Relaxed surfaces of In2As2HgCd3S4 (Pm)

Miller indices refer to the conventional cell with roughly a = 6.0 Å, b = 4.2 Å, c = 12.6 Å, beta = 90.1°. A slab's termination, or an adsorbate's site, needn't be the most stable one. Unless it was free, the lattice is the bulk crystal's, which may come from another functional.

A (001) slab (2 As, 3 Cd, 1 Hg, 2 In and 4 S atoms), relaxed in r2SCAN with the first 4 atoms held:
12
Lattice="4.2303 0 0 0 5.9667 0 0 0 24.9425" pbc="T T F"
As 0 1.506 11.482
In 2.115 3.032 11.533
Hg 0 5.902 13.499
S 2.115 4.313 13.702
S 0 1.276 7.118
Cd 2.115 2.511 7.663
In 0 0.018 9.303
As 2.115 4.474 9.334
S 0 1.331 15.718
Cd 2.115 2.755 15.815
Cd 0 5.351 17.281
S 2.115 4.223 17.865

A (010) slab (6 As, 9 Cd, 3 Hg, 6 In and 12 S atoms), relaxed in r2SCAN with the first 12 atoms held:
36
Lattice="5.9667 0 0 -0.0297 12.6074 0 0 0 24.9558" pbc="T T F"
In 3.032 1.105 11.42
S 4.313 3.275 11.42
Cd 2.71 5.283 11.42
S 4.255 7.325 11.42
Cd 2.799 9.428 11.42
As 4.405 11.502 11.42
As 1.506 1.055 13.536
Hg 5.902 3.072 13.536
S 1.282 5.322 13.536
Cd 5.686 7.325 13.536
S 1.305 9.37 13.536
In 5.922 11.527 13.536
As 4.662 11.554 6.812
S 4.321 3.237 7.102
S 4.291 7.359 7.167
In 3.365 1.01 7.575
Cd 3.21 9.572 7.636
Cd 3.106 5.301 7.777
Hg 5.866 3.06 9.194
In 5.824 11.512 9.188
As 1.455 1.03 9.316
Cd 5.673 7.375 9.259
S 1.296 9.407 9.318
S 1.204 5.305 9.37
S 4.287 3.246 15.632
S 4.185 7.323 15.583
As 4.359 11.538 15.646
Cd 2.674 5.241 15.708
Cd 2.791 9.44 15.691
In 2.924 1.12 15.782
Cd 0.111 7.341 17.193
Hg 0.277 2.987 17.32
In 0.328 11.628 17.334
S 1.294 5.294 17.796
S 1.343 9.422 17.801
As 1.707 1.058 18.152

A (213) slab (10 As, 15 Cd, 5 Hg, 10 In and 20 S atoms), relaxed in r2SCAN with the first 12 atoms held:
60
Lattice="10.353 0 0 0.0012 14.5876 0 0 0 23.0725" pbc="T T F"
Cd 6.747 5.292 11.435
S 0.742 7.647 11.447
Cd 3.295 7.673 11.404
S 7.666 10.014 11.446
Hg 10.316 2.682 11.524
S 4.196 5.299 11.5
Cd 10.256 10.064 11.477
As 4.286 12.423 11.547
As 0.868 0.292 11.619
S 7.671 2.897 11.557
In 6.888 12.433 11.577
In 3.476 0.322 11.668
As 7.681 2.604 7.045
As 0.779 0.23 7.054
S 4.174 5.319 7.162
S 0.633 7.625 7.211
S 7.512 10.031 7.155
S 4.149 12.5 7.201
Hg 6.616 4.808 7.679
Cd 9.882 9.762 7.731
In 3.221 0.103 7.849
In 10.139 2.528 7.83
Cd 3.017 7.394 7.763
Cd 6.579 12.242 7.771
Hg 3.49 4.023 9.209
Cd 10.151 6.482 9.316
Cd 6.729 8.875 9.262
S 0.753 11.279 9.346
Cd 3.336 11.324 9.339
In 7.012 1.656 9.429
S 0.804 4.118 9.429
S 7.614 6.514 9.389
S 4.175 8.922 9.368
In 0.034 13.735 9.372
As 7.783 13.729 9.49
As 4.379 1.63 9.569
S 0.813 4.121 13.536
S 7.693 6.494 13.485
S 4.284 8.863 13.496
Cd 3.368 4.071 13.603
Cd 10.233 6.471 13.568
As 0.869 11.238 13.629
S 4.235 1.648 13.681
Cd 6.889 8.922 13.719
Hg 6.876 1.459 13.841
In 3.494 11.275 13.8
As 7.725 13.619 13.779
In 10.341 13.694 13.815
Cd 10.038 2.569 15.134
Cd 6.579 4.975 15.118
Cd 3.153 7.324 15.116
In 9.984 9.748 15.311
Hg 3.351 14.449 15.342
In 6.629 12.016 15.518
S 0.806 0.439 15.742
S 4.198 5.189 15.728
S 0.753 7.572 15.711
S 7.682 2.881 15.798
As 7.579 9.702 16.171
As 4.127 12.197 16.2

A (21-3) slab (10 As, 15 Cd, 5 Hg, 10 In and 20 S atoms), relaxed in r2SCAN with the first 12 atoms held:
60
Lattice="10.353 0 0 -0.0354 14.5633 0 0 0 23.0323" pbc="T T F"
S 7.653 6.43 11.44
Cd 3.272 8.733 11.411
S 0.721 8.793 11.437
Cd 6.716 11.108 11.44
S 4.163 11.133 11.483
S 7.63 13.527 11.538
Cd 10.219 13.578 11.51
As 0.827 1.467 11.608
In 3.43 1.499 11.614
As 4.307 3.97 11.621
In 6.915 4.028 11.62
Hg 10.297 6.294 11.61
As 0.776 1.679 7.039
As 7.595 13.76 7.032
S 4.18 3.967 7.141
S 7.506 6.416 7.156
S 0.61 8.794 7.2
S 4.123 11.166 7.22
Cd 2.998 9.044 7.742
Cd 6.551 11.505 7.732
In 3.234 1.795 7.813
Hg 6.641 4.157 7.847
Cd 9.875 6.647 7.781
In 10.048 13.959 7.762
Cd 6.68 7.539 9.256
Cd 10.151 9.927 9.298
Cd 3.33 12.32 9.31
In 6.947 0.204 9.363
In 0.065 2.719 9.39
Hg 3.455 4.985 9.415
S 0.774 5.156 9.373
S 4.141 7.514 9.356
S 7.603 9.91 9.391
S 0.725 12.344 9.4
As 4.327 0.199 9.518
As 7.804 2.687 9.554
S 4.292 7.569 13.488
S 7.662 9.918 13.484
Cd 10.201 9.956 13.545
S 0.778 12.323 13.547
Cd 3.338 12.354 13.596
S 4.246 0.216 13.658
Cd 6.834 0.262 13.678
As 0.888 5.158 13.722
As 7.699 2.748 13.786
In 10.306 2.708 13.762
In 3.519 5.178 13.849
Hg 6.992 7.359 13.828
Hg 3.118 9.12 15.085
Cd 6.574 11.446 15.111
Cd 9.994 13.869 15.155
Cd 3.274 1.897 15.328
In 9.983 6.677 15.365
In 6.617 4.339 15.536
S 0.71 8.88 15.715
S 4.181 11.256 15.725
S 7.622 13.589 15.742
S 0.806 1.438 15.753
As 4.12 4.176 16.2
As 7.571 6.669 16.263

A (010) slab (24 As, 36 Cd, 12 Hg, 24 In and 48 S atoms), relaxed in r2SCAN with the first 72 atoms held:
144
Lattice="5.9667 0 0 -0.1187 50.4295 0 0 0 27.071" pbc="T T F"
In 3.032 1.105 11.42
S 4.313 3.275 11.42
Cd 2.71 5.283 11.42
S 4.255 7.325 11.42
Cd 2.799 9.428 11.42
As 4.405 11.502 11.42
In 3.002 13.713 11.42
S 4.283 15.882 11.42
Cd 2.68 17.89 11.42
S 4.226 19.932 11.42
Cd 2.769 22.035 11.42
As 4.375 24.109 11.42
In 2.972 26.32 11.42
S 4.254 28.489 11.42
Cd 2.65 30.498 11.42
S 4.196 32.54 11.42
Cd 2.74 34.643 11.42
As 4.346 36.717 11.42
In 2.943 38.927 11.42
S 4.224 41.097 11.42
Cd 2.621 43.105 11.42
S 4.166 45.147 11.42
Cd 2.71 47.25 11.42
As 4.316 49.324 11.42
As 1.506 1.055 13.536
Hg 5.902 3.072 13.536
S 1.282 5.322 13.536
Cd 5.686 7.325 13.536
S 1.305 9.37 13.536
In 5.922 11.527 13.536
As 1.476 13.662 13.536
Hg 5.872 15.679 13.536
S 1.253 17.929 13.536
Cd 5.656 19.932 13.536
S 1.275 21.977 13.536
In 5.892 24.134 13.536
As 1.447 26.269 13.536
Hg 5.842 28.287 13.536
S 1.223 30.537 13.536
Cd 5.627 32.54 13.536
S 1.246 34.585 13.536
In 5.863 36.741 13.536
As 1.417 38.877 13.536
Hg 5.813 40.894 13.536
S 1.193 43.144 13.536
Cd 5.597 45.147 13.536
S 1.216 47.192 13.536
In 5.833 49.349 13.536
In 3.032 1.105 15.651
S 4.313 3.275 15.651
Cd 2.71 5.283 15.651
S 4.255 7.325 15.651
Cd 2.799 9.428 15.651
As 4.405 11.502 15.651
In 3.002 13.713 15.651
S 4.283 15.882 15.651
Cd 2.68 17.89 15.651
S 4.226 19.932 15.651
Cd 2.769 22.035 15.651
As 4.375 24.109 15.651
In 2.972 26.32 15.651
S 4.254 28.489 15.651
Cd 2.65 30.498 15.651
S 4.196 32.54 15.651
Cd 2.74 34.643 15.651
As 4.346 36.717 15.651
In 2.943 38.927 15.651
S 4.224 41.097 15.651
Cd 2.621 43.105 15.651
S 4.166 45.147 15.651
Cd 2.71 47.25 15.651
As 4.316 49.324 15.651
As 4.557 49.432 6.824
S 4.287 3.357 7.134
S 4.356 40.974 7.14
S 4.187 7.613 7.199
S 4.197 45.173 7.194
As 3.646 12.326 7.405
In 3.366 1.088 7.586
Cd 3.141 47.402 7.641
Cd 3.099 5.464 7.77
Cd 3.077 9.777 7.756
Cd 3.118 43.021 7.781
In 3.943 38.566 7.859
Hg 1.508 15.711 8.816
As 1.933 13.236 8.994
As 1.762 26.255 9.015
In 5.636 11.754 9.15
S 1.659 18.094 9.063
Hg 5.882 3.137 9.176
S 1.295 34.692 9.23
As 1.579 38.877 9.175
Hg -0.065 40.866 9.219
In 5.742 49.37 9.187
As 1.445 1.087 9.317
Cd 5.648 7.483 9.256
S 1.363 21.998 9.274
S 1.3 30.499 9.299
Cd 5.612 45.194 9.259
S 1.207 47.261 9.318
S 1.186 5.408 9.362
S 1.109 9.58 9.371
In -0.002 36.812 9.391
S 1.172 43.146 9.353
Cd 0.102 19.903 9.791
In 0.374 24.23 9.76
Hg 0.309 28.192 9.782
Cd 0.127 32.579 9.799
Hg 0.368 2.977 17.289
Cd 0.186 7.364 17.273
Cd 0.042 45.117 17.28
In 0.314 49.444 17.311
In 0.057 11.597 17.68
S 1.231 17.932 17.718
S 1.126 30.622 17.709
S 1.049 34.795 17.7
S 1.36 5.284 17.772
S 1.354 9.477 17.841
Cd 5.671 19.979 17.812
S 1.267 22.046 17.753
As 1.385 26.302 17.754
Cd 5.589 32.698 17.815
S 1.303 47.213 17.797
As 1.638 13.663 17.896
Hg -0.006 15.651 17.852
In 5.801 24.155 17.884
Hg 5.823 28.352 17.895
In 5.577 36.969 17.921
S 1.599 43.309 18.008
As 1.821 1.041 18.056
As 1.873 38.451 18.077
Hg 1.449 40.926 18.255
In 4.003 13.352 19.212
Cd 3.177 17.806 19.29
Cd 3.04 30.679 19.301
Cd 3.018 34.992 19.315
Cd 3.2 22.187 19.43
In 3.306 26.302 19.485
As 3.587 37.541 19.666
S 4.416 15.759 19.931
S 4.256 19.959 19.877
S 4.228 28.571 19.937
S 4.128 32.827 19.872
As 4.616 24.217 20.247
